Relaxed point defects in HgCuInTe3 (I-42d)

Each is one defect in a periodic cell, named by the atoms that it adds and removes. Nearby atoms may have rearranged, and its site needn't be the most stable one. Unless it was free, the lattice is the bulk crystal's, which may come from another functional.

One Te vacancy (Cu16Hg16In16Te47, charge +2), relaxed in r2SCAN+rVV10:
95
Lattice="0 12.5724 0 12.5724 6.2862 0 3.1431 -3.1431 -19.0507" pbc="T T T"
Hg 12.456 6.268 -19.003
Hg 15.667 15.626 -19.041
Te 14.236 4.815 -17.372
Te 8.038 4.867 -17.429
Te 10.934 1.429 -17.313
Te 4.591 7.729 -17.307
Te 10.836 7.772 -17.306
Te 14.304 11.088 -17.277
Te 7.953 11.151 -17.283
In 12.585 3.139 -15.817
Cu 3.157 6.297 -15.754
Cu 9.405 6.276 -15.775
In 6.283 9.402 -15.834
In 12.56 9.403 -15.834
Cu 9.491 12.561 -15.785
Cu 2.748 -0.343 -15.441
In 6.716 3.547 -15.417
Te 10.828 4.733 -14.293
Te 8.045 7.853 -14.274
Te 4.578 11.001 -14.268
Te 10.835 11.001 -14.282
Te 14.338 14.135 -14.269
Te 8.096 1.487 -14.245
Te 4.528 4.762 -14.225
Te 14.33 7.887 -14.247
Cu 3.182 3.149 -12.757
Cu 9.437 3.167 -12.813
Cu 3.158 9.444 -12.81
Cu 9.444 9.437 -12.809
In 12.562 6.293 -12.678
In 12.561 12.59 -12.697
In 6.258 0.002 -12.634
In 6.284 6.376 -12.613
Te 7.98 4.602 -11.253
Te 14.265 4.583 -11.258
Te 7.993 10.871 -11.253
Te 14.263 10.886 -11.259
Te 4.59 1.703 -11.201
Te 4.557 8.029 -11.195
Te 10.868 7.993 -11.242
Te 10.87 14.285 -11.244
Hg 3.115 -0.02 -9.507
Hg 6.314 3.159 -9.499
Hg 3.123 6.275 -9.503
Hg 9.431 6.295 -9.507
Hg 6.309 9.449 -9.497
Hg 12.58 9.429 -9.523
Hg 9.422 12.582 -9.518
Hg 12.578 15.712 -9.521
Te 1.435 1.448 -7.794
Te 4.833 4.836 -7.799
Te 11.122 4.827 -7.807
Te 1.429 7.728 -7.793
Te 7.723 7.727 -7.79
Te 4.831 11.125 -7.798
Te 11.117 11.117 -7.811
Te 7.728 14.016 -7.789
In 3.136 9.422 -6.354
In 3.144 3.136 -6.344
Cu 12.55 6.279 -6.257
In 9.415 9.436 -6.346
Cu 12.545 12.561 -6.254
In 9.429 15.713 -6.343
Cu 6.267 6.276 -6.245
Cu 6.262 12.571 -6.248
Te 4.715 1.4 -4.764
Te 1.577 4.909 -4.789
Te 7.878 4.918 -4.785
Te 4.715 7.687 -4.777
Te 10.993 7.678 -4.789
Te 1.584 11.195 -4.8
Te 7.845 11.191 -4.784
Te 10.993 13.955 -4.772
In 6.317 3.162 -3.253
Cu 3.152 6.287 -3.328
Cu 9.447 6.296 -3.298
In 12.575 9.443 -3.282
Cu 3.149 12.571 -3.303
Cu 9.412 12.579 -3.304
In 12.584 15.734 -3.272
In 6.285 9.441 -3.227
Te 1.591 1.376 -1.783
Te 4.616 4.875 -1.758
Te 7.98 7.738 -1.764
Te 1.73 7.754 -1.77
Te 10.783 11.017 -1.783
Te 10.869 17.378 -1.762
Te 4.593 11.131 -1.743
Te 7.976 14.029 -1.74
Hg 3.452 2.793 -0.368
Hg 12.211 12.878 -0.377
Hg 6.396 6.217 -0.019
Hg 3.1 9.495 -0.028
Hg 6.276 12.6 -0.022
Hg 9.453 15.688 -0.01

One Te vacancy (Cu16Hg16In16Te47, charge -2), relaxed in r2SCAN+rVV10:
95
Lattice="0 12.5724 0 12.5724 6.2862 0 3.1431 -3.1431 -19.0507" pbc="T T T"
Hg 9.324 3.183 -19.029
Hg 6.41 6.17 -18.982
Hg 9.256 9.639 -19
Hg 12.727 12.465 -18.988
Hg 3.536 2.582 -18.892
Hg 5.458 0.649 -18.68
Te 10.931 1.4 -17.387
Te 14.232 4.839 -17.414
Te 10.785 7.826 -17.363
Te 14.511 10.898 -17.42
Te 7.688 11.413 -17.442
Te 4.627 7.73 -17.341
Te 7.887 4.675 -17.17
In 5.845 2.548 -16.126
In 12.568 3.122 -15.896
In 12.606 9.44 -15.934
In 6.309 9.49 -15.937
Cu 9.357 12.583 -15.85
Cu 3.166 6.222 -15.81
Cu 9.375 6.285 -15.837
Cu 2.813 -0.284 -15.519
Te 4.624 4.707 -14.356
Te 10.826 11.02 -14.394
Te 14.361 14.13 -14.351
Te 8.106 1.628 -14.303
Te 10.829 4.747 -14.344
Te 8.04 7.905 -14.34
Te 14.355 7.924 -14.28
Te 4.597 11.022 -14.269
Cu 9.483 9.448 -12.867
In 6.408 0.071 -12.77
Cu 3.231 3.23 -12.823
Cu 9.471 3.188 -12.818
In 6.265 6.298 -12.808
In 12.599 6.28 -12.764
Cu 3.164 9.423 -12.833
In 12.569 12.585 -12.796
Te 4.63 1.701 -11.285
Te 7.985 4.632 -11.289
Te 14.275 4.581 -11.27
Te 4.614 7.995 -11.259
Te 10.908 7.985 -11.288
Te 8.016 10.863 -11.276
Te 14.263 10.899 -11.288
Te 10.903 14.276 -11.274
Hg 3.169 0.017 -9.558
Hg 6.311 3.168 -9.553
Hg 3.145 6.304 -9.544
Hg 9.43 6.3 -9.548
Hg 6.306 9.446 -9.531
Hg 12.6 9.44 -9.535
Hg 9.438 12.58 -9.542
Hg 12.591 15.678 -9.519
Te 1.466 1.447 -7.791
Te 4.829 4.827 -7.804
Te 11.128 4.83 -7.814
Te 1.47 7.736 -7.76
Te 7.744 7.736 -7.79
Te 4.835 11.124 -7.794
Te 11.123 11.113 -7.794
Te 7.752 14.042 -7.799
In 3.141 3.152 -6.286
In 9.438 3.161 -6.303
In 3.158 9.442 -6.275
In 9.431 9.429 -6.301
Cu 6.278 12.587 -6.25
Cu 6.275 6.277 -6.243
Cu 12.567 6.267 -6.246
Cu 12.574 12.546 -6.227
Te 11.013 7.671 -4.76
Te 7.851 11.193 -4.758
Te 11.024 13.987 -4.755
Te 4.741 1.407 -4.735
Te 1.584 4.904 -4.716
Te 7.853 4.902 -4.74
Te 4.736 7.676 -4.736
Te 1.574 11.204 -4.73
Cu 9.445 6.292 -3.263
Cu 9.425 12.607 -3.292
Cu 3.198 6.287 -3.208
In 6.298 9.439 -3.155
In 12.575 9.397 -3.155
Cu 3.151 12.597 -3.249
In 6.272 3.186 -3.115
In 12.618 15.703 -3.138
Te 10.897 11.162 -1.754
Te 1.8 1.564 -1.672
Te 1.69 7.707 -1.673
Te 7.974 7.719 -1.702
Te 4.581 11.12 -1.694
Te 7.986 14.026 -1.699
Te 10.898 17.404 -1.707
Te 4.516 4.745 -1.623
Hg 0.128 12.583 -0.069
Hg 9.362 9.546 -0.045

One Te vacancy (Cu16Hg16In16Te47, charge +1, atomic moments summing to 0.6 μB), relaxed in r2SCAN+rVV10:
95
Lattice="0 12.5724 0 12.5724 6.2862 0 3.1431 -3.1431 -19.0507" pbc="T T T"
Hg 9.469 3.243 -18.964
Hg 6.407 6.28 -19.001
Hg 12.471 6.271 -19.01
Hg 12.584 12.574 -19.032
Hg 15.696 15.638 -19.007
Te 14.243 4.828 -17.355
Te 10.899 1.448 -17.311
Te 4.622 7.71 -17.323
Te 10.824 7.757 -17.318
Te 14.3 11.119 -17.258
Te 7.962 11.176 -17.252
Te 7.946 4.794 -17.228
In 6.073 2.887 -16.066
In 12.578 3.135 -15.817
Cu 9.406 6.291 -15.753
In 6.276 9.405 -15.839
In 12.552 9.401 -15.842
Cu 3.192 6.301 -15.723
Cu 9.447 12.624 -15.712
Cu 2.793 -0.315 -15.447
Te 8.025 1.626 -14.306
Te 4.569 4.683 -14.321
Te 10.827 4.739 -14.288
Te 8.045 7.871 -14.268
Te 14.343 7.903 -14.251
Te 4.597 11.01 -14.251
Te 10.833 11.01 -14.288
Te 14.353 14.152 -14.271
Cu 3.2 3.191 -12.784
Cu 9.436 3.174 -12.812
Cu 3.177 9.444 -12.79
Cu 9.453 9.447 -12.799
In 6.35 0.048 -12.701
In 6.285 6.262 -12.736
In 12.585 6.286 -12.696
In 12.587 12.581 -12.712
Te 4.606 7.97 -11.252
Te 10.863 14.267 -11.269
Te 4.6 1.691 -11.244
Te 7.983 4.596 -11.246
Te 14.273 4.581 -11.247
Te 10.884 7.982 -11.248
Te 7.993 10.873 -11.246
Te 14.274 10.88 -11.249
Hg 3.139 0.004 -9.524
Hg 6.289 3.146 -9.521
Hg 3.139 6.297 -9.521
Hg 9.416 6.298 -9.518
Hg 6.289 9.43 -9.526
Hg 12.579 9.438 -9.524
Hg 9.418 12.579 -9.519
Hg 12.561 15.704 -9.536
Te 1.44 1.448 -7.795
Te 4.833 4.835 -7.799
Te 11.12 4.831 -7.809
Te 1.434 7.733 -7.795
Te 7.723 7.735 -7.787
Te 4.834 11.119 -7.803
Te 11.118 11.121 -7.799
Te 7.726 14.021 -7.787
In 3.144 3.138 -6.339
Cu 12.553 6.28 -6.255
In 3.136 9.43 -6.345
In 9.416 9.437 -6.335
In 9.432 15.715 -6.336
Cu 6.269 6.276 -6.244
Cu 6.265 12.568 -6.245
Cu 12.555 12.563 -6.247
Te 4.726 1.411 -4.754
Te 1.587 4.914 -4.776
Te 7.878 4.917 -4.776
Te 4.722 7.694 -4.768
Te 11.001 7.684 -4.777
Te 1.587 11.204 -4.783
Te 7.857 11.2 -4.768
Te 11.01 13.97 -4.761
Cu 3.16 6.291 -3.302
Cu 9.452 6.292 -3.291
In 12.586 9.449 -3.257
Cu 3.15 12.592 -3.29
Cu 9.431 12.589 -3.287
In 6.313 3.177 -3.218
In 6.292 9.45 -3.205
In 12.597 15.74 -3.235
Te 1.615 1.404 -1.751
Te 7.98 7.73 -1.752
Te 10.817 11.046 -1.755
Te 4.647 4.913 -1.722
Te 1.759 7.78 -1.743
Te 4.592 11.142 -1.732
Te 7.987 14.04 -1.727
Te 10.882 17.395 -1.74
Hg 3.462 2.854 -0.32
Hg 12.262 12.897 -0.326
Hg 6.262 12.626 -0.004

One Te vacancy (Cu16Hg16In16Te47, charge -1, atomic moments summing to 0.7 μB), relaxed in r2SCAN+rVV10:
95
Lattice="0 12.5724 0 12.5724 6.2862 0 3.1431 -3.1431 -19.0507" pbc="T T T"
Hg 6.347 6.19 -19.042
Hg 9.275 9.629 -19.039
Hg 12.727 12.493 -19.007
Hg 3.491 2.549 -18.818
Hg 5.533 0.738 -18.287
Te 10.925 1.407 -17.389
Te 14.243 4.827 -17.443
Te 4.609 7.731 -17.362
Te 10.793 7.83 -17.379
Te 14.474 10.905 -17.43
Te 7.713 11.382 -17.426
Te 7.994 4.76 -17.278
In 6.173 2.807 -16.111
In 12.591 3.119 -15.918
In 12.597 9.436 -15.933
In 6.299 9.464 -15.934
Cu 3.158 6.218 -15.835
Cu 9.439 6.305 -15.805
Cu 9.378 12.574 -15.846
Cu 2.814 -0.277 -15.559
Te 4.599 4.636 -14.416
Te 10.812 10.995 -14.388
Te 14.35 14.101 -14.359
Te 8.088 1.582 -14.294
Te 10.85 4.72 -14.339
Te 8.037 7.882 -14.337
Te 14.342 7.899 -14.299
Te 4.559 11.005 -14.299
Cu 9.465 9.425 -12.854
In 6.331 0.029 -12.753
Cu 3.203 3.208 -12.835
Cu 9.45 3.179 -12.823
In 6.276 6.241 -12.831
In 12.603 6.264 -12.751
Cu 3.143 9.387 -12.835
In 12.553 12.566 -12.8
Te 4.603 1.699 -11.279
Te 7.983 4.615 -11.281
Te 14.278 4.562 -11.268
Te 4.612 7.944 -11.3
Te 10.906 7.973 -11.291
Te 7.993 10.86 -11.285
Te 14.264 10.898 -11.296
Te 10.886 14.261 -11.286
Hg 6.291 9.405 -9.559
Hg 3.16 -0.003 -9.541
Hg 6.299 3.15 -9.541
Hg 3.124 6.312 -9.528
Hg 9.424 6.311 -9.536
Hg 12.609 9.418 -9.545
Hg 9.421 12.568 -9.539
Hg 12.568 15.689 -9.524
Te 1.465 1.44 -7.791
Te 4.827 4.833 -7.809
Te 11.113 4.832 -7.807
Te 7.738 7.742 -7.784
Te 1.458 7.756 -7.762
Te 4.842 11.097 -7.805
Te 11.133 11.112 -7.815
Te 7.738 14.026 -7.794
In 3.141 3.153 -6.296
In 9.415 3.161 -6.299
In 9.448 9.429 -6.309
In 3.145 9.458 -6.259
Cu 6.266 6.276 -6.238
Cu 12.569 6.261 -6.239
Cu 6.27 12.557 -6.246
Cu 12.562 12.551 -6.238
Te 11.029 7.678 -4.753
Te 7.874 11.196 -4.754
Te 11.019 13.992 -4.757
Te 4.732 1.406 -4.74
Te 1.581 4.914 -4.738
Te 7.84 4.911 -4.731
Te 4.72 7.679 -4.731
Te 1.575 11.224 -4.696
Cu 9.441 6.31 -3.275
Cu 9.439 12.609 -3.276
Cu 3.18 6.291 -3.204
In 12.607 9.406 -3.157
In 6.285 9.455 -3.173
Cu 3.115 12.68 -3.197
In 6.243 3.195 -3.115
In 12.611 15.7 -3.134
Te 1.654 7.668 -1.652
Te 7.977 7.746 -1.722
Te 4.566 11.138 -1.71
Te 10.928 11.167 -1.738
Te 7.988 14.052 -1.709
Te 10.905 17.426 -1.716
Te 1.857 1.703 -1.579
Te 4.462 4.724 -1.607
Hg 6.214 6.262 -0.073
Hg 0.173 12.609 -0.136
Hg 9.378 9.546 -0.048

One Hg vacancy (Cu16Hg15In16Te48, charge -2), relaxed in r2SCAN+rVV10:
95
Lattice="0 12.5724 0 12.5724 6.2862 0 3.1431 -3.1431 -19.0507" pbc="T T T"
Hg 9.324 3.304 -18.929
Hg 3.256 9.262 -18.925
Te 7.748 5.035 -17.476
Te 4.831 7.532 -17.476
Te 10.854 1.478 -17.354
Te 14.283 4.801 -17.361
Te 4.589 1.482 -17.33
Te 10.846 7.741 -17.339
Te 7.973 11.082 -17.336
Te 14.297 11.113 -17.344
In 12.569 3.142 -15.88
In 6.347 3.209 -15.937
Cu 9.336 6.222 -15.864
Cu 3.219 6.35 -15.87
In 6.22 9.357 -15.935
In 12.57 9.43 -15.916
Cu 3.123 -0.003 -15.808
Cu 9.405 12.571 -15.809
Te 8.043 1.592 -14.314
Te 4.536 4.72 -14.322
Te 10.796 4.728 -14.34
Te 8.046 7.868 -14.316
Te 14.321 7.867 -14.31
Te 4.538 10.999 -14.328
Te 10.831 11.014 -14.321
Te 14.362 14.149 -14.337
In 6.291 0.003 -12.776
Cu 3.159 3.155 -12.83
Cu 9.447 3.158 -12.825
In 6.291 6.289 -12.775
In 12.563 6.279 -12.772
Cu 3.159 9.44 -12.827
Cu 9.446 9.44 -12.835
In 12.596 12.587 -12.775
Te 4.602 1.69 -11.272
Te 7.975 4.592 -11.269
Te 14.259 4.592 -11.272
Te 4.604 7.977 -11.266
Te 10.888 7.979 -11.27
Te 7.981 10.88 -11.277
Te 14.263 10.878 -11.271
Te 10.896 14.265 -11.272
Hg 3.137 0.009 -9.528
Hg 6.289 3.139 -9.525
Hg 3.143 6.288 -9.529
Hg 9.423 6.29 -9.533
Hg 6.293 9.428 -9.529
Hg 12.578 9.422 -9.524
Hg 9.425 12.578 -9.535
Hg 12.58 15.71 -9.52
Te 1.455 1.458 -7.77
Te 4.821 4.811 -7.782
Te 11.108 4.822 -7.794
Te 1.453 7.733 -7.781
Te 7.735 7.735 -7.782
Te 4.822 11.106 -7.795
Te 11.107 11.107 -7.792
Te 7.74 14.022 -7.779
In 3.141 9.423 -6.272
In 9.413 9.434 -6.278
In 9.436 15.708 -6.276
In 3.138 3.142 -6.244
Cu 6.271 6.269 -6.236
Cu 12.563 6.264 -6.238
Cu 12.565 12.547 -6.236
Cu 6.27 12.558 -6.237
Te 4.715 1.358 -4.713
Te 1.571 4.924 -4.705
Te 7.857 4.897 -4.735
Te 4.719 7.664 -4.731
Te 11.019 7.686 -4.747
Te 1.569 11.185 -4.735
Te 7.849 11.193 -4.726
Te 11.032 13.966 -4.735
Cu 9.447 6.299 -3.256
Cu 9.449 12.586 -3.256
Cu 3.071 6.385 -3.18
Cu 3.22 12.475 -3.188
In 6.272 3.147 -3.146
In 12.593 9.424 -3.139
In 6.219 9.495 -3.12
In 12.651 15.655 -3.113
Te 1.695 1.409 -1.706
Te 4.597 4.87 -1.707
Te 7.951 7.737 -1.73
Te 10.906 11.14 -1.692
Te 7.96 14.001 -1.698
Te 10.914 17.406 -1.727
Te 1.896 7.978 -1.558
Te 4.399 10.884 -1.569
Hg 0.159 6.386 -0.129
Hg 6.137 12.469 -0.129
Hg 3.136 3.147 0.001
Hg 9.407 9.423 -0.001
Hg 9.442 15.727 -0.001

One In vacancy (Cu16Hg16In15Te48, charge -3), relaxed in r2SCAN+rVV10:
95
Lattice="0 12.5724 0 12.5724 6.2862 0 3.1431 -3.1431 -19.0507" pbc="T T T"
Te 10.877 1.449 -17.322
Te 4.589 1.453 -17.325
Te 7.972 4.834 -17.342
Te 14.264 4.826 -17.333
Te 4.597 7.728 -17.332
Te 10.877 7.736 -17.325
Te 7.976 11.109 -17.338
Te 14.257 11.113 -17.334
Cu 3.128 -0.006 -15.769
In 6.288 3.144 -15.849
In 12.579 3.134 -15.841
Cu 3.124 6.281 -15.774
Cu 9.41 6.28 -15.772
In 6.28 9.43 -15.845
In 12.57 9.423 -15.843
Cu 9.407 12.565 -15.773
Te 8.045 1.578 -14.274
Te 4.551 4.734 -14.286
Te 10.84 4.734 -14.289
Te 8.037 7.86 -14.275
Te 14.325 7.86 -14.271
Te 4.532 11.005 -14.276
Te 10.827 11.017 -14.285
Te 14.34 14.152 -14.267
Cu 3.163 3.164 -12.804
Cu 9.453 3.165 -12.8
Cu 9.445 9.441 -12.798
In 6.271 6.316 -12.662
In 12.605 6.263 -12.66
Cu 3.165 9.436 -12.746
In 6.294 12.572 -12.693
In 12.579 12.579 -12.691
Te 4.577 1.675 -11.242
Te 7.984 4.595 -11.243
Te 14.277 4.59 -11.185
Te 4.592 7.971 -11.181
Te 10.885 7.975 -11.243
Te 7.962 10.854 -11.233
Te 14.29 10.901 -11.24
Te 10.905 14.293 -11.229
Hg 6.27 3.138 -9.498
Hg 9.427 6.291 -9.454
Hg 12.604 9.423 -9.495
Hg 9.424 12.575 -9.52
Hg 3.357 -0.119 -9.381
Hg 2.923 6.411 -9.375
Hg 6.155 9.622 -9.382
Hg 12.709 15.512 -9.378
Te 1.464 1.425 -7.808
Te 4.818 4.846 -7.822
Te 11.154 4.813 -7.81
Te 7.7 7.752 -7.803
Te 11.138 11.134 -7.79
Te 7.722 14.004 -7.781
Te 1.655 7.946 -7.523
Te 4.63 10.911 -7.536
In 3.135 3.149 -6.345
In 9.405 9.438 -6.333
Cu 6.21 12.483 -6.334
Cu 12.627 12.651 -6.335
In 9.445 15.717 -6.331
Cu 12.622 6.229 -6.197
Cu 6.214 6.313 -6.206
Te 4.58 7.813 -4.964
Te 1.72 11.063 -4.943
Te 4.717 1.381 -4.791
Te 1.573 4.924 -4.778
Te 7.856 4.915 -4.784
Te 11.01 7.674 -4.794
Te 7.834 11.186 -4.761
Te 11.029 13.975 -4.77
Cu 3.24 6.353 -3.387
In 6.192 9.312 -3.351
Cu 3.086 12.533 -3.378
In 12.679 15.833 -3.352
In 6.273 3.154 -3.252
Cu 9.443 6.3 -3.293
In 12.593 9.426 -3.25
Cu 9.443 12.583 -3.31
Te 1.709 1.433 -1.767
Te 4.579 4.85 -1.767
Te 1.702 7.747 -1.805
Te 7.97 7.758 -1.763
Te 4.595 11.107 -1.802
Te 7.969 14.028 -1.755
Te 10.893 17.383 -1.766
Te 10.892 11.116 -1.749
Hg 0.04 6.319 -0.058
Hg 3.137 9.434 -0.073
Hg 6.259 12.532 -0.06
Hg 3.135 3.145 -0.043
Hg 6.297 6.286 -0.048
Hg 12.572 6.274 -0.049
Hg 9.423 9.424 -0.032
Hg 9.426 15.724 -0.037

One In vacancy (Cu16Hg16In15Te48, charge -2, atomic moments summing to 0.8 μB), relaxed in r2SCAN+rVV10:
95
Lattice="0 12.5724 0 12.5724 6.2862 0 3.1431 -3.1431 -19.0507" pbc="T T T"
Te 4.588 1.449 -17.325
Te 10.877 1.448 -17.325
Te 7.973 4.835 -17.342
Te 14.262 4.829 -17.336
Te 4.597 7.727 -17.332
Te 10.872 7.735 -17.323
Te 7.977 11.112 -17.34
Te 14.259 11.111 -17.332
Cu 3.126 -0.007 -15.768
In 6.29 3.143 -15.849
In 12.58 3.133 -15.842
Cu 3.126 6.28 -15.773
Cu 9.409 6.279 -15.769
In 6.278 9.432 -15.847
In 12.569 9.422 -15.842
Cu 9.408 12.566 -15.773
Te 8.048 1.578 -14.272
Te 4.55 4.731 -14.285
Te 10.838 4.733 -14.288
Te 8.035 7.86 -14.276
Te 14.327 7.86 -14.27
Te 4.528 11.004 -14.274
Te 10.824 11.016 -14.284
Te 14.342 14.151 -14.267
Cu 3.164 3.162 -12.801
Cu 9.454 3.165 -12.797
Cu 9.442 9.442 -12.798
In 6.269 6.317 -12.669
In 12.607 6.26 -12.666
Cu 3.165 9.435 -12.743
In 6.294 12.572 -12.698
In 12.579 12.579 -12.696
Te 4.575 1.673 -11.237
Te 7.982 4.595 -11.244
Te 14.279 4.59 -11.181
Te 4.591 7.972 -11.177
Te 10.885 7.976 -11.245
Te 7.961 10.854 -11.229
Te 14.293 10.903 -11.237
Te 10.907 14.294 -11.226
Hg 6.274 3.136 -9.509
Hg 9.427 6.293 -9.471
Hg 12.598 9.429 -9.509
Hg 9.426 12.578 -9.528
Hg 3.364 -0.126 -9.384
Hg 2.918 6.422 -9.381
Hg 6.146 9.633 -9.391
Hg 12.721 15.506 -9.387
Te 1.471 1.428 -7.817
Te 4.807 4.845 -7.827
Te 11.15 4.807 -7.816
Te 7.7 7.756 -7.808
Te 11.142 11.138 -7.79
Te 7.716 14.004 -7.783
Te 1.658 7.951 -7.508
Te 4.627 10.908 -7.52
In 3.133 3.148 -6.344
In 9.429 3.15 -6.34
In 9.42 9.431 -6.342
Cu 6.212 12.483 -6.332
Cu 12.627 12.655 -6.333
Cu 12.625 6.229 -6.226
Cu 6.213 6.311 -6.231
Te 4.584 7.804 -4.956
Te 1.715 11.072 -4.935
Te 4.719 1.379 -4.792
Te 1.571 4.928 -4.778
Te 7.841 4.931 -4.779
Te 11.027 7.657 -4.79
Te 7.845 11.184 -4.768
Te 11.017 13.975 -4.777
Cu 3.235 6.357 -3.38
Cu 3.091 12.531 -3.373
Cu 9.444 6.3 -3.291
In 6.199 9.328 -3.341
Cu 9.443 12.582 -3.305
In 12.671 15.816 -3.339
In 6.271 3.151 -3.244
In 12.598 9.427 -3.242
Te 1.712 1.429 -1.767
Te 4.577 4.854 -1.769
Te 1.701 7.742 -1.796
Te 7.97 7.757 -1.766
Te 4.596 11.108 -1.797
Te 7.973 14.028 -1.755
Te 10.893 17.385 -1.768
Te 10.89 11.113 -1.749
Hg 3.137 9.434 -0.063
Hg 6.264 12.537 -0.053
Hg 3.136 3.147 -0.038
Hg 0.034 6.312 -0.049
Hg 6.297 6.287 -0.042
Hg 12.572 6.275 -0.04
Hg 9.418 9.428 -0.026
Hg 9.432 15.721 -0.03

One interstitial Te atom (Cu16Hg16In16Te49, charge -2), loosely relaxed in r2SCAN+rVV10:
97
Lattice="0 12.5724 0 12.5724 6.2862 0 3.1431 -3.1431 -19.0507" pbc="T T T"
Hg 3.143 9.398 -19
Hg 9.48 9.395 -18.975
Hg 9.432 3.101 -18.873
Hg 15.075 8.854 -18.337
Te 14.97 11.747 -18.043
Te 14.259 4.892 -17.356
Te 10.725 7.496 -17.358
Te 4.756 1.224 -17.252
Te 10.964 1.41 -17.287
Te 7.831 4.848 -17.346
Te 8.11 11.239 -17.344
Te 4.759 7.885 -17.244
In 13.149 8.642 -16.496
In 6.166 3.167 -15.862
In 12.616 3.192 -15.857
In 6.488 9.532 -15.847
Te 13.039 11.35 -15.844
Cu 3.236 -0.169 -15.679
Cu 9.293 6.162 -15.717
Cu 3.046 6.478 -15.744
Cu 9.381 12.69 -15.662
Te 7.991 1.711 -14.262
Te 10.806 4.695 -14.273
Te 4.415 4.779 -14.339
Te 8.07 7.828 -14.227
Te 4.664 10.922 -14.193
Te 14.342 14.337 -14.151
Te 14.436 7.658 -14.14
Te 10.577 11.066 -14.108
Cu 3.137 3.17 -12.813
In 6.22 6.282 -12.766
In 12.487 12.609 -12.78
In 6.322 0.053 -12.715
Cu 9.417 3.192 -12.736
In 12.57 6.224 -12.69
Cu 9.385 9.357 -12.667
Cu 3.21 9.51 -12.649
Te 14.207 10.898 -11.307
Te 4.615 1.748 -11.245
Te 7.935 4.642 -11.236
Te 4.612 7.959 -11.182
Te 10.915 7.951 -11.203
Te 7.955 10.898 -11.193
Te 10.899 14.352 -11.204
Te 14.269 4.61 -11.136
Hg 3.09 6.243 -9.552
Hg 9.455 12.63 -9.557
Hg 3.138 0.101 -9.516
Hg 6.309 3.141 -9.489
Hg 9.398 6.311 -9.505
Hg 6.273 9.472 -9.479
Hg 12.593 9.459 -9.513
Hg 12.586 15.714 -9.436
Te 1.444 1.487 -7.753
Te 4.815 4.84 -7.801
Te 11.094 4.847 -7.777
Te 1.461 7.712 -7.764
Te 7.726 7.765 -7.768
Te 11.112 11.149 -7.808
Te 4.796 11.158 -7.787
Te 7.74 14.008 -7.776
In 3.146 3.171 -6.288
Cu 6.265 6.28 -6.255
In 3.125 9.452 -6.321
In 9.412 9.487 -6.328
In 9.438 15.698 -6.312
Cu 12.559 6.273 -6.242
Cu 6.268 12.563 -6.237
Cu 12.56 12.552 -6.232
Te 4.727 1.412 -4.755
Te 7.84 4.876 -4.796
Te 4.729 7.718 -4.793
Te 10.994 7.722 -4.829
Te 1.571 11.192 -4.761
Te 11.024 13.988 -4.754
Te 1.596 4.928 -4.743
Te 7.843 11.207 -4.739
Cu 9.382 6.359 -3.4
Cu 3.146 6.406 -3.284
Cu 3.161 12.582 -3.288
Cu 9.446 12.602 -3.288
In 6.293 3.152 -3.169
In 12.584 9.422 -3.227
In 6.252 9.459 -3.173
In 12.641 15.695 -3.145
Te 10.94 5.005 -1.907
Te 4.633 4.921 -1.766
Te 7.867 7.635 -1.791
Te 10.894 11.087 -1.802
Te 1.687 1.439 -1.748
Te 1.558 7.565 -1.69
Te 4.575 11.145 -1.697
Te 7.985 14.015 -1.715
Hg 9.323 9.373 -0.172
Hg 9.472 15.844 -0.188
Hg 3.252 3.121 -0.14
Hg 2.961 9.381 -0.135
